Relaxed structures: Li(110) on TiN(110) (rock salt structure)

The metal film is strained to fit the substrate, and the learned potential PET-MAD placed it. DFT then relaxed the substrate's upper half and the film's two nearest planes, with the rest of the film rigid.

The strained film alone (36 Li atoms), relaxed in r2SCAN+rVV10:
36
Lattice="2.9876 8.4503 0 -8.9629 0 0 0 0 27.8647" pbc="T T F"
Li -6.802 1.352 14.951
Li -3.798 1.442 15.01
Li -5.895 4.133 15.017
Li 0.08 4.227 15.02
Li -2.905 4.257 15.023
Li -4.973 6.921 15.022
Li -1.974 7.078 14.973
Li -0.819 1.343 15.139
Li 1.023 7.075 15.13
Li -7.914 2.498 17.371
Li -4.853 2.785 17.416
Li -1.773 3.125 17.426
Li -6.961 5.322 17.418
Li -3.872 5.639 17.428
Li -0.824 5.946 17.386
Li -2.871 8.441 17.383
Li -2.767 0.3 17.475
Li -5.939 8.129 17.461
Li -4.2 0.464 19.91
Li -0.881 1.403 19.91
Li -6.524 2.342 19.91
Li -3.204 3.28 19.91
Li 0.115 4.219 19.91
Li -5.528 5.158 19.91
Li -2.208 6.097 19.91
Li 1.111 7.036 19.91
Li -4.532 7.975 19.91
Li -2.54 0.933 22.366
Li -8.184 1.872 22.366
Li -4.864 2.811 22.366
Li -1.544 3.75 22.366
Li -7.188 4.689 22.366
Li -3.868 5.628 22.366
Li -0.549 6.567 22.366
Li -6.192 7.505 22.366
Li -2.872 8.444 22.366

The substrate's slab alone (36 N and 36 Ti atoms), relaxed in r2SCAN+rVV10:
72
Lattice="2.9876 8.4503 0 -8.9629 0 0 0 0 27.8647" pbc="T T F"
N -7.469 0.001 5.5
N -4.482 0.001 5.5
N -1.494 0.001 5.5
N -4.482 4.226 5.5
N -1.494 4.226 5.5
N 1.494 4.226 5.5
Ti -7.469 2.112 5.639
Ti -4.482 2.112 5.639
Ti -1.494 2.112 5.639
Ti -4.482 6.337 5.639
Ti -1.494 6.337 5.639
Ti 1.494 6.337 5.639
Ti -5.976 0 6.86
Ti -2.989 0 6.86
Ti -0.001 0 6.86
N -5.975 2.112 6.949
N -2.988 2.112 6.949
N 0 2.112 6.949
Ti -5.976 4.225 6.86
Ti -2.988 4.225 6.86
Ti -0.001 4.225 6.86
N -5.975 6.338 6.949
N -2.988 6.338 6.949
N 0 6.338 6.949
N -7.469 0 8.447
N -4.481 0 8.447
N -1.494 0 8.447
Ti -7.469 2.113 8.447
Ti -4.481 2.113 8.447
Ti -1.494 2.113 8.447
N -4.481 4.225 8.447
N -1.494 4.225 8.447
N 1.494 4.225 8.447
Ti -4.481 6.338 8.447
Ti -1.494 6.338 8.447
Ti 1.494 6.338 8.447
N -5.975 2.112 9.948
N -2.988 2.112 9.948
N 0 2.112 9.948
N -5.975 6.337 9.948
N -2.988 6.337 9.948
N 0 6.337 9.948
Ti -5.975 0 9.975
Ti -2.987 0 9.975
Ti 0 0 9.975
Ti -5.975 4.225 9.975
Ti -2.988 4.225 9.975
Ti 0 4.225 9.975
N -7.469 0 11.46
N -4.482 0 11.46
N -1.494 0 11.46
Ti -7.469 2.112 11.544
Ti -4.482 2.112 11.544
Ti -1.494 2.112 11.544
N -4.482 4.225 11.46
N -1.494 4.225 11.46
N 1.494 4.225 11.46
Ti -4.482 6.337 11.544
Ti -1.494 6.337 11.544
Ti 1.494 6.337 11.544
Ti -5.975 -0.001 12.771
Ti -2.988 -0.001 12.771
Ti 0 -0.001 12.771
Ti -5.976 4.224 12.771
Ti -2.988 4.224 12.771
Ti 0 4.224 12.771
N -5.975 2.112 12.904
N -2.987 2.112 12.904
N 0 2.112 12.904
N -5.975 6.337 12.904
N -2.987 6.337 12.904
N 0 6.337 12.904

The strained film alone (36 Li atoms), relaxed in r2SCAN+rVV10:
36
Lattice="2.9876 8.4503 0 -8.9629 0 0 0 0 27.8647" pbc="T T F"
Li -0.441 0.772 15.22
Li -6.084 1.711 15.22
Li -2.765 2.65 15.22
Li 0.555 3.589 15.22
Li -5.089 4.528 15.22
Li -1.769 5.467 15.22
Li 1.551 6.405 15.22
Li -4.093 7.344 15.22
Li -0.773 8.283 15.22
Li -2.099 0.296 17.613
Li -7.742 1.235 17.613
Li -4.423 2.174 17.613
Li -1.103 3.113 17.613
Li -6.746 4.052 17.613
Li -3.427 4.99 17.613
Li -0.107 5.929 17.613
Li -5.75 6.868 17.613
Li -2.431 7.807 17.613
Li -0.44 0.769 20.065
Li -6.083 1.708 20.065
Li -2.764 2.647 20.065
Li 0.556 3.586 20.065
Li -5.087 4.525 20.065
Li -1.768 5.464 20.065
Li 1.552 6.403 20.065
Li -4.091 7.342 20.065
Li -0.772 8.281 20.065
Li -2.1 0.3 22.522
Li -7.743 1.239 22.522
Li -4.423 2.178 22.522
Li -1.104 3.117 22.522
Li -6.747 4.056 22.522
Li -3.427 4.995 22.522
Li -0.108 5.933 22.522
Li -5.751 6.872 22.522
Li -2.432 7.811 22.522
